Relaxed crystal structures

K2BaGeSe4 (I-42m), relaxed in HSEsol:
{"group": "I-42m", "cell": {"a": 7.829, "c": 7.709}, "sites": [["K", "4c", 0, 0.5, 0], ["Ba", "2a", 0, 0, 0], ["Ge", "2b", 0, 0, 0.5], ["Se", "8i", 0.176, 0.176, 0.324]]}

BaGa2GeSe6 (P1), relaxed in HSEsol:
{"group": "P1", "cell": {"a": 6.511, "b": 6.609, "c": 6.449, "alpha": 102.4, "beta": 98.93, "gamma": 99.18}, "sites": [["Ba", "1a", 0, 0, 0], ["Ge", "1a", 0.1722, 0.4326, 0.6094], ["Ga", "1a", 0.6005, 0.1587, 0.4556], ["Ga", "1a", 0.4614, 0.5753, 0.1918], ["Se", "1a", 0.3995, 0.7121, 0.8724], ["Se", "1a", 0.8587, 0.4026, 0.749], ["Se", "1a", 0.741, 0.8448, 0.417], ["Se", "1a", 0.5459, 0.2337, 0.1105], ["Se", "1a", 0.1136, 0.5241, 0.2778], ["Se", "1a", 0.2571, 0.0962, 0.5517]]}

BaGa2GeS6 (P1), relaxed in HSEsol:
{"group": "P1", "cell": {"a": 6.206, "b": 6.313, "c": 6.164, "alpha": 102.38, "beta": 99.2, "gamma": 99.5}, "sites": [["Ba", "1a", 0, 0, 0], ["Ge", "1a", 0.1871, 0.4472, 0.6175], ["Ga", "1a", 0.612, 0.1722, 0.4652], ["Ga", "1a", 0.4755, 0.5866, 0.2011], ["S", "1a", 0.4139, 0.7189, 0.8821], ["S", "1a", 0.876, 0.4159, 0.7513], ["S", "1a", 0.7474, 0.8599, 0.4281], ["S", "1a", 0.5585, 0.2493, 0.1255], ["S", "1a", 0.1317, 0.5364, 0.2909], ["S", "1a", 0.273, 0.1179, 0.5646]]}

Ba3Cu2Ge7S18 (P1), relaxed in HSEsol:
{"group": "P1", "cell": {"a": 9.634, "b": 9.471, "c": 8.583, "alpha": 90.26, "beta": 89.49, "gamma": 120.28}, "sites": [["Ba", "1a", 0, 0, 0], ["Ba", "1a", 0.75, 0.3505, 0.3503], ["Ba", "1a", 0.3952, 0.6668, 0.6378], ["Cu", "1a", 0.8097, 0.813, 0.4161], ["Ge", "1a", 0.2123, 0.9451, 0.3981], ["Ge", "1a", 0.0792, 0.2246, 0.4204], ["Ge", "1a", 0.476, 0.1312, 0.7289], ["Cu", "1a", 0.8914, 0.2808, 0.7412], ["Ge", "1a", 0.7592, 0.5699, 0.7426], ["Ge", "1a", 0.1339, 0.4682, 0.0774], ["Ge", "1a", 0.5497, 0.6088, 0.0923], ["Ge", "1a", 0.4095, 0.8919, 0.0745], ["S", "1a", 0.7755, 0.7987, 0.6814], ["S", "1a", 0.2294, 0.9329, 0.6579], ["S", "1a", 0.1151, 0.2706, 0.6663], ["S", "1a", 0.2741, 0.1893, 0.31], ["S", "1a", 0.8501, 0.0559, 0.3221], ["S", "1a", 0.9953, 0.7643, 0.2924], ["S", "1a", 0.4383, 0.1259, 0.9894], ["S", "1a", 0.9, 0.2807, 0.0083], ["S", "1a", 0.7492, 0.572, 0.0085], ["S", "1a", 0.9437, 0.53, 0.651], ["S", "1a", 0.5188, 0.3736, 0.6493], ["S", "1a", 0.6524, 0.0768, 0.6446], ["S", "1a", 0.1416, 0.4813, 0.3366], ["S", "1a", 0.5676, 0.5951, 0.3389], ["S", "1a", 0.4349, 0.9319, 0.3287], ["S", "1a", 0.6001, 0.8477, 0.982], ["S", "1a", 0.1831, 0.7042, 0.9689], ["S", "1a", 0.3235, 0.4249, 0.9725]]}

BaGe2S5 (P31m), relaxed in HSEsol:
{"group": "P31m", "cell": {"a": 6.004, "c": 6.117}, "sites": [["Ba", "1a", 0, 0, 0], ["Ge", "2b", "1/3", "2/3", 0.3553], ["S", "2b", "1/3", "2/3", 0.0112], ["S", "3c", 0.3248, 0, 0.5091]]}

BaGe2S5 (Cm), relaxed in HSEsol:
{"group": "Cm", "cell": {"a": 5.995, "b": 10.438, "c": 6.387, "beta": 106.5}, "sites": [["Ba", "2a", 0, 0, 0], ["Ge", "4b", 0.1285, 0.3349, 0.3639], ["S", "2a", 0.5342, 0, 0.5473], ["S", "4b", 0.0145, 0.1602, 0.5086], ["S", "4b", 0.5018, 0.1642, 0.0209]]}

Ba2Ge5S12 (P1), relaxed in HSEsol:
{"group": "P1", "cell": {"a": 6.06, "b": 7.487, "c": 11.209, "alpha": 68.7, "beta": 90.62, "gamma": 105.9}, "sites": [["Ba", "1a", 0, 0, 0], ["Ba", "1a", 0.6601, 0.5991, 0.5726], ["Ge", "1a", 0.774, 0.2808, 0.1895], ["Ge", "1a", 0.4885, 0.9654, 0.7646], ["Ge", "1a", 0.1815, 0.5733, 0.3344], ["Ge", "1a", 0.3359, 0.5203, 0.0473], ["Ge", "1a", 0.0574, 0.1734, 0.6208], ["S", "1a", 0.4009, 0.2321, 0.1532], ["S", "1a", 0.1217, 0.8764, 0.7249], ["S", "1a", 0.8229, 0.5136, 0.2772], ["S", "1a", 0.5494, 0.1592, 0.8669], ["S", "1a", 0.22, 0.7647, 0.4363], ["S", "1a", 0.9796, 0.4443, 0.9934], ["S", "1a", 0.6938, 0.0609, 0.5753], ["S", "1a", 0.3984, 0.7382, 0.1422], ["S", "1a", 0.1078, 0.3652, 0.7241], ["S", "1a", 0.8434, 0.0038, 0.2757], ["S", "1a", 0.5742, 0.6768, 0.8676], ["S", "1a", 0.281, 0.2941, 0.4364]]}

Ba3Ge7S17 (P1), relaxed in HSEsol:
{"group": "P1", "cell": {"a": 6.048, "b": 7.468, "c": 15.19, "alpha": 87.62, "beta": 79.15, "gamma": 105.93}, "sites": [["Ba", "1a", 0, 0, 0], ["Ba", "1a", 0.5413, 0.8403, 0.4063], ["Ba", "1a", 0.7866, 0.4132, 0.6989], ["Ge", "1a", 0.7371, 0.3633, 0.1316], ["Ge", "1a", 0.3328, 0.2983, 0.532], ["Ge", "1a", 0.114, 0.7192, 0.2346], ["Ge", "1a", 0.3267, 0.5405, 0.0332], ["Ge", "1a", 0.9264, 0.4419, 0.4339], ["Ge", "1a", 0.537, 0.8585, 0.835], ["Ge", "1a", 0.1331, 1.0031, 0.7332], ["S", "1a", 0.3698, 0.2977, 0.1068], ["S", "1a", 0.9692, 0.1903, 0.5076], ["S", "1a", 0.7681, 0.6354, 0.1926], ["S", "1a", 0.3728, 0.5413, 0.6007], ["S", "1a", 0.1313, 0.9548, 0.3065], ["S", "1a", 0.9824, 0.4411, 0.994], ["S", "1a", 0.575, 0.3094, 0.3994], ["S", "1a", 0.3705, 0.8005, 0.0996], ["S", "1a", 0.9541, 0.6778, 0.5076], ["S", "1a", 0.7887, 0.1233, 0.1914], ["S", "1a", 0.3921, 0.0502, 0.6026], ["S", "1a", 0.1914, 0.4829, 0.3055], ["S", "1a", 0.7789, 0.87, 0.702], ["S", "1a", 0.1768, 0.7532, 0.8068], ["S", "1a", 0.1707, 0.2475, 0.8005], ["S", "1a", 0.5781, 0.0992, 0.9055], ["S", "1a", 0.6017, 0.6159, 0.9072]]}

Li2BaGeS4 (I-42m), relaxed in HSEsol:
{"group": "I-42m", "cell": {"a": 6.599, "c": 8.018}, "sites": [["Li", "4d", 0, 0.5, 0.25], ["Ba", "2a", 0, 0, 0], ["Ge", "2b", 0, 0, 0.5], ["S", "8i", 0.1922, 0.1922, 0.3401]]}

Ba3Ge7S17 (P1), relaxed in HSEsol:
{"group": "P1", "cell": {"a": 6.224, "b": 6, "c": 18.165, "alpha": 96.74, "beta": 83.4, "gamma": 75.16}, "sites": [["Ba", "1a", 0.015, 0.01, 0], ["Ba", "1a", 0.3085, 0.7104, 0.4332], ["Ba", "1a", 0.166, 0.3521, 0.7166], ["Ge", "1a", 0.843, 0.9273, 0.6188], ["Ge", "1a", 0.0016, 0.2596, 0.3208], ["Ge", "1a", 0.538, 0.7122, 0.1124], ["Ge", "1a", 0.8962, 0.3728, 0.5176], ["Ge", "1a", 0.0158, 0.7367, 0.2162], ["Ge", "1a", 0.7054, 0.5664, 0.9161], ["Ge", "1a", 0.7499, 0.0141, 0.8122], ["S", "1a", 0.413, 0.0587, 0.0972], ["S", "1a", 0.7582, 0.7559, 0.5139], ["S", "1a", 0.8666, 0.1136, 0.2229], ["S", "1a", 0.1908, 0.8088, 0.622], ["S", "1a", 0.3394, 0.1342, 0.332], ["S", "1a", 0.5125, 0.465, 0.0112], ["S", "1a", 0.7531, 0.237, 0.4203], ["S", "1a", 0.9156, 0.5863, 0.112], ["S", "1a", 0.2419, 0.2593, 0.5243], ["S", "1a", 0.3807, 0.5795, 0.209], ["S", "1a", 0.6993, 0.31, 0.621], ["S", "1a", 0.8759, 0.6495, 0.3239], ["S", "1a", 0.6095, 0.8743, 0.7141], ["S", "1a", 0.6158, 0.3972, 0.8108], ["S", "1a", 0.056, 0.4652, 0.919], ["S", "1a", 0.0996, 0.9054, 0.8133], ["S", "1a", 0.5561, 0.9474, 0.9148]]}

Ba3Ge7S17 (P1), relaxed in HSEsol:
{"group": "P1", "cell": {"a": 6.34, "b": 6.017, "c": 18.664, "alpha": 98.92, "beta": 81.73, "gamma": 74.48}, "sites": [["Ba", "1a", 0.015, 0.01, 0], ["Ba", "1a", 0.3722, 0.6477, 0.4554], ["Ba", "1a", 0.1837, 0.3352, 0.7233], ["Ge", "1a", 0.8774, 0.9012, 0.6261], ["Ge", "1a", 0.0058, 0.2812, 0.3322], ["Ge", "1a", 0.5739, 0.7174, 0.1096], ["Ge", "1a", 0.9507, 0.3254, 0.5243], ["Ge", "1a", 0.7319, 0.4527, 0.2232], ["Ge", "1a", 0.6815, 0.5908, 0.9211], ["Ge", "1a", 0.7541, 0.0198, 0.8171], ["S", "1a", 0.5473, 0.067, 0.1001], ["S", "1a", 0.8182, 0.7107, 0.521], ["S", "1a", 0.8959, 0.0937, 0.2371], ["S", "1a", 0.2167, 0.7793, 0.6339], ["S", "1a", 0.3428, 0.2423, 0.3356], ["S", "1a", 0.4478, 0.5432, 0.0138], ["S", "1a", 0.8233, 0.173, 0.4299], ["S", "1a", 0.9163, 0.5024, 0.1183], ["S", "1a", 0.2911, 0.2078, 0.5317], ["S", "1a", 0.3932, 0.6252, 0.2078], ["S", "1a", 0.7412, 0.2849, 0.627], ["S", "1a", 0.791, 0.6426, 0.3277], ["S", "1a", 0.6307, 0.8674, 0.7191], ["S", "1a", 0.6228, 0.4032, 0.8147], ["S", "1a", 0.0223, 0.4766, 0.9296], ["S", "1a", 0.0984, 0.8992, 0.8187], ["S", "1a", 0.5477, 0.973, 0.9171]]}

Ba3Ge7S17 (P1), relaxed in HSEsol:
{"group": "P1", "cell": {"a": 6.392, "b": 6.093, "c": 18.735, "alpha": 98.12, "beta": 81.29, "gamma": 71.09}, "sites": [["Ba", "1a", 0.015, 0.01, 0], ["Ba", "1a", 0.3514, 0.6577, 0.4503], ["Ba", "1a", 0.1363, 0.339, 0.7204], ["Ge", "1a", 0.5614, 0.6875, 0.63], ["Ge", "1a", 0.0383, 0.2387, 0.3338], ["Ge", "1a", 0.5966, 0.6871, 0.1119], ["Ge", "1a", 0.9617, 0.3104, 0.5227], ["Ge", "1a", 0.7626, 0.4252, 0.2264], ["Ge", "1a", 0.6988, 0.5851, 0.9281], ["Ge", "1a", 0.4484, 0.8076, 0.8166], ["S", "1a", 0.5518, 0.0329, 0.0955], ["S", "1a", 0.7785, 0.6989, 0.5247], ["S", "1a", 0.9365, 0.0594, 0.2386], ["S", "1a", 0.2126, 0.7844, 0.6297], ["S", "1a", 0.373, 0.2095, 0.3367], ["S", "1a", 0.4963, 0.492, 0.018], ["S", "1a", 0.8769, 0.1109, 0.4295], ["S", "1a", 0.9474, 0.4765, 0.1231], ["S", "1a", 0.3044, 0.2115, 0.5317], ["S", "1a", 0.4179, 0.5987, 0.2108], ["S", "1a", 0.7421, 0.3028, 0.6283], ["S", "1a", 0.8035, 0.6067, 0.3329], ["S", "1a", 0.6417, 0.8999, 0.7219], ["S", "1a", 0.6365, 0.4274, 0.8196], ["S", "1a", 0.0462, 0.4753, 0.9331], ["S", "1a", 0.0976, 0.903, 0.8187], ["S", "1a", 0.5269, 0.9638, 0.9198]]}
